Relaxed structures: P4/mmm MnPt(110) on P63/m Nb3Se4(10-10)

5 cells of MnPt(110) on 2 of Nb3Se4(10-10), with [001] along [0001]; the film is strained by +0.7% and −4.9% in the plane and +2.3% along its normal. The learned potential PET-MAD placed the film on the substrate, for up to three pairs of terminations. DFT then relaxed up to 6 Å on each side of the interface, with the rest of the substrate held and the rest of the film rigid, and the same atoms of each slab alone.

The interface (30 Mn, 24 Nb, 30 Pt and 32 Se atoms), relaxed in r2SCAN+rVV10:
116
Lattice="3.4696 0 0 0 20.1259 0 0 0 43.2" pbc="T T F"
Se 0.869 1.86 7.494
Se 0.869 11.923 7.494
Se 2.605 4.972 7.817
Se 2.605 15.035 7.817
Se 2.605 8.7 8.016
Se 2.605 18.763 8.016
Nb 0.871 6.86 8.571
Nb 0.871 16.923 8.571
Nb 2.603 1.245 9.284
Nb 2.603 11.308 9.284
Nb 0.866 3.576 9.423
Nb 0.866 13.639 9.423
Nb 2.603 7.922 10.54
Nb 2.603 17.985 10.54
Se 0.869 9.981 10.866
Se 0.869 20.044 10.866
Se 0.869 6.017 10.953
Se 0.869 16.08 10.953
Se 2.602 2.945 11.24
Se 2.602 13.008 11.24
Nb 2.602 0.666 12.842
Nb 2.602 10.729 12.842
Se 2.602 8.146 13.246
Se 2.602 18.209 13.246
Se 0.867 1.917 14.292
Se 0.867 11.98 14.292
Nb 0.867 9.397 14.697
Nb 0.867 19.46 14.697
Se 0.867 7.041 16.205
Se 0.867 17.104 16.205
Se 2.602 0 16.674
Se 2.602 3.927 16.727
Se 2.602 10.063 16.674
Se 2.602 13.99 16.727
Nb 0.867 2.046 17.086
Nb 0.867 12.108 17.086
Nb 2.602 6.411 18.013
Nb 2.602 16.474 18.013
Nb 0.867 18.77 18.187
Nb 0.868 8.654 18.298
Nb 2.602 2.946 19.152
Nb 2.604 13.079 19.181
Se 0.867 1.073 19.494
Se 0.868 4.973 19.609
Se 0.869 11.206 19.564
Se 0.868 15.145 19.594
Se 2.601 18.207 19.973
Se 2.602 7.966 20.116
Nb 2.602 16.037 21.519
Nb 2.602 5.4 21.639
Se 2.6 2.774 21.874
Se 2.612 13.453 22.129
Se 0.866 17.431 22.873
Se 0.873 6.47 23.249
Nb 0.866 3.862 23.381
Nb 0.88 14.906 23.415
Mn 0.828 17.285 25.434
Mn 0.829 1.258 25.497
Pt 2.567 3.308 25.546
Mn 0.821 9.32 25.489
Pt 2.564 15.22 25.638
Mn 0.825 5.355 25.673
Mn 0.82 13.226 25.726
Pt 2.563 19.343 25.744
Pt 2.556 7.362 25.804
Pt 2.555 11.266 25.807
Mn 0.829 3.253 27.627
Pt 2.564 17.292 27.64
Pt 2.563 1.271 27.655
Pt 2.562 5.247 27.723
Mn 0.824 7.28 27.733
Pt 2.56 9.285 27.747
Mn 0.824 11.284 27.742
Mn 0.829 15.318 27.676
Mn 0.828 19.341 27.657
Pt 2.56 13.314 27.774
Mn 0.827 1.223 29.719
Pt 2.562 3.231 29.738
Mn 0.827 17.34 29.713
Pt 2.562 19.342 29.733
Mn 0.827 5.243 29.755
Pt 2.56 7.258 29.781
Mn 0.826 9.274 29.769
Pt 2.56 11.287 29.782
Mn 0.826 13.313 29.779
Pt 2.562 15.334 29.758
Pt 2.561 1.226 31.809
Mn 0.827 3.238 31.809
Pt 2.561 5.251 31.809
Mn 0.827 7.264 31.809
Pt 2.561 9.276 31.809
Mn 0.827 11.289 31.809
Pt 2.561 13.301 31.809
Mn 0.827 15.314 31.809
Pt 2.561 17.326 31.809
Mn 0.827 19.339 31.809
Mn 0.827 1.226 33.853
Pt 2.561 3.238 33.853
Mn 0.827 5.251 33.853
Pt 2.561 7.264 33.853
Mn 0.827 9.276 33.853
Pt 2.561 11.289 33.853
Mn 0.827 13.301 33.853
Pt 2.561 15.314 33.853
Mn 0.827 17.326 33.853
Pt 2.561 19.339 33.853
Pt 2.561 1.226 35.897
Mn 0.827 3.238 35.897
Pt 2.561 5.251 35.897
Mn 0.827 7.264 35.897
Pt 2.561 9.276 35.897
Mn 0.827 11.289 35.897
Pt 2.561 13.301 35.897
Mn 0.827 15.314 35.897
Pt 2.561 17.326 35.897
Mn 0.827 19.339 35.897

The strained slab of P4/mmm MnPt(110) alone (30 Mn and 30 Pt atoms), relaxed in r2SCAN+rVV10:
60
Lattice="3.4696 0 0 0 20.1259 0 0 0 24" pbc="T T F"
Mn 0.855 1.735 6.724
Mn 0.855 5.76 6.724
Mn 0.855 9.786 6.724
Mn 0.855 13.811 6.724
Mn 0.855 17.836 6.725
Pt 2.589 3.747 6.972
Pt 2.589 7.773 6.972
Pt 2.589 11.798 6.972
Pt 2.589 15.823 6.972
Pt 2.589 19.848 6.972
Pt 2.59 1.735 8.916
Mn 0.855 3.748 8.903
Pt 2.59 5.76 8.916
Mn 0.855 7.773 8.903
Pt 2.59 9.785 8.916
Mn 0.855 11.798 8.903
Pt 2.59 13.811 8.916
Mn 0.855 15.823 8.903
Pt 2.59 17.836 8.916
Mn 0.855 19.848 8.903
Mn 0.855 1.735 10.957
Pt 2.59 3.747 10.975
Mn 0.855 5.76 10.957
Pt 2.59 7.772 10.975
Mn 0.855 9.785 10.957
Pt 2.59 11.798 10.975
Mn 0.855 13.81 10.957
Pt 2.59 15.823 10.975
Mn 0.855 17.835 10.957
Pt 2.59 19.848 10.975
Pt 2.59 1.735 13.022
Mn 0.855 3.747 13.022
Pt 2.59 5.76 13.022
Mn 0.855 7.773 13.022
Pt 2.59 9.785 13.022
Mn 0.855 11.798 13.022
Pt 2.59 13.81 13.022
Mn 0.855 15.823 13.022
Pt 2.59 17.836 13.022
Mn 0.855 19.848 13.022
Mn 0.855 1.735 15.066
Pt 2.59 3.747 15.066
Mn 0.855 5.76 15.066
Pt 2.59 7.773 15.066
Mn 0.855 9.785 15.066
Pt 2.59 11.798 15.066
Mn 0.855 13.81 15.066
Pt 2.59 15.823 15.066
Mn 0.855 17.836 15.066
Pt 2.59 19.848 15.066
Pt 2.59 1.735 17.11
Mn 0.855 3.747 17.11
Pt 2.59 5.76 17.11
Mn 0.855 7.773 17.11
Pt 2.59 9.785 17.11
Mn 0.855 11.798 17.11
Pt 2.59 13.81 17.11
Mn 0.855 15.823 17.11
Pt 2.59 17.836 17.11
Mn 0.855 19.848 17.11

The interface (30 Mn, 24 Nb, 30 Pt and 32 Se atoms), relaxed in r2SCAN+rVV10:
116
Lattice="3.4696 0 0 0 20.1259 0 0 0 40.96" pbc="T T F"
Nb 2.604 5.599 6.503
Nb 2.604 15.662 6.503
Se 2.607 3.124 6.655
Se 2.607 13.187 6.655
Se 0.867 7.002 7.783
Se 0.867 17.065 7.783
Nb 0.873 4.362 8.19
Nb 0.873 14.425 8.19
Se 0.868 2.028 9.706
Se 0.868 12.091 9.706
Se 2.605 5.046 10.183
Se 2.602 8.973 10.249
Se 2.605 15.109 10.183
Se 2.602 19.036 10.249
Nb 0.867 7.095 10.604
Nb 0.867 17.158 10.604
Nb 2.604 1.397 11.514
Nb 2.604 11.46 11.514
Nb 0.867 3.652 11.742
Nb 0.867 13.715 11.742
Nb 2.602 8.017 12.67
Nb 2.602 18.08 12.67
Se 0.867 6.136 13.028
Se 0.867 16.199 13.028
Se 0.867 0 13.082
Se 0.867 10.063 13.082
Se 2.602 3.022 13.551
Se 2.602 13.085 13.551
Nb 2.602 0.666 15.059
Nb 2.602 10.729 15.059
Se 2.602 8.146 15.464
Se 2.602 18.209 15.464
Se 0.867 1.917 16.509
Se 0.867 11.98 16.509
Nb 0.867 9.397 16.914
Nb 0.867 19.46 16.914
Se 0.868 17.043 18.376
Se 0.868 7.056 18.461
Se 2.602 0.021 18.826
Se 2.602 3.937 18.88
Se 2.602 10.056 18.947
Se 2.602 13.979 19.005
Nb 0.868 2.056 19.224
Nb 0.867 12.119 19.38
Nb 2.602 6.334 20.235
Nb 2.602 16.429 20.198
Nb 0.868 18.774 20.314
Nb 0.868 8.639 20.517
Nb 2.603 2.982 21.303
Nb 2.602 13.161 21.466
Se 0.868 1.102 21.693
Se 0.868 4.932 21.813
Se 0.868 11.227 21.856
Se 0.867 15.189 21.927
Se 2.602 18.212 22.067
Se 2.603 7.882 22.293
Mn 0.87 0.492 24.224
Mn 0.87 4.442 24.222
Mn 0.87 12.49 24.205
Mn 0.87 8.525 24.301
Mn 0.87 16.492 24.264
Pt 2.604 2.476 24.445
Pt 2.604 14.439 24.401
Pt 2.604 6.462 24.525
Pt 2.604 18.568 24.483
Pt 2.604 10.515 24.563
Pt 2.604 0.435 26.414
Mn 0.87 2.458 26.403
Pt 2.604 4.494 26.418
Pt 2.604 12.539 26.432
Mn 0.87 14.525 26.385
Pt 2.604 16.512 26.407
Mn 0.87 18.544 26.433
Mn 0.87 6.489 26.451
Pt 2.604 8.51 26.46
Mn 0.87 10.526 26.473
Mn 0.87 0.447 28.455
Pt 2.604 2.463 28.479
Mn 0.87 4.47 28.462
Pt 2.604 6.49 28.508
Mn 0.87 8.504 28.487
Pt 2.604 10.522 28.516
Mn 0.87 12.536 28.472
Pt 2.604 14.538 28.49
Mn 0.87 16.544 28.455
Pt 2.604 18.554 28.497
Pt 2.604 0.456 30.532
Mn 0.87 2.469 30.532
Pt 2.604 4.481 30.532
Mn 0.87 6.494 30.532
Pt 2.604 8.506 30.532
Mn 0.87 10.519 30.532
Pt 2.604 12.532 30.532
Mn 0.87 14.544 30.532
Pt 2.604 16.557 30.532
Mn 0.87 18.569 30.532
Mn 0.87 0.456 32.575
Pt 2.604 2.469 32.575
Mn 0.87 4.481 32.575
Pt 2.604 6.494 32.575
Mn 0.87 8.506 32.575
Pt 2.604 10.519 32.575
Mn 0.87 12.532 32.575
Pt 2.604 14.544 32.575
Mn 0.87 16.557 32.575
Pt 2.604 18.569 32.575
Pt 2.604 0.456 34.619
Mn 0.87 2.469 34.619
Pt 2.604 4.481 34.619
Mn 0.87 6.494 34.619
Pt 2.604 8.506 34.619
Mn 0.87 10.519 34.619
Pt 2.604 12.532 34.619
Mn 0.87 14.544 34.619
Pt 2.604 16.557 34.619
Mn 0.87 18.569 34.619
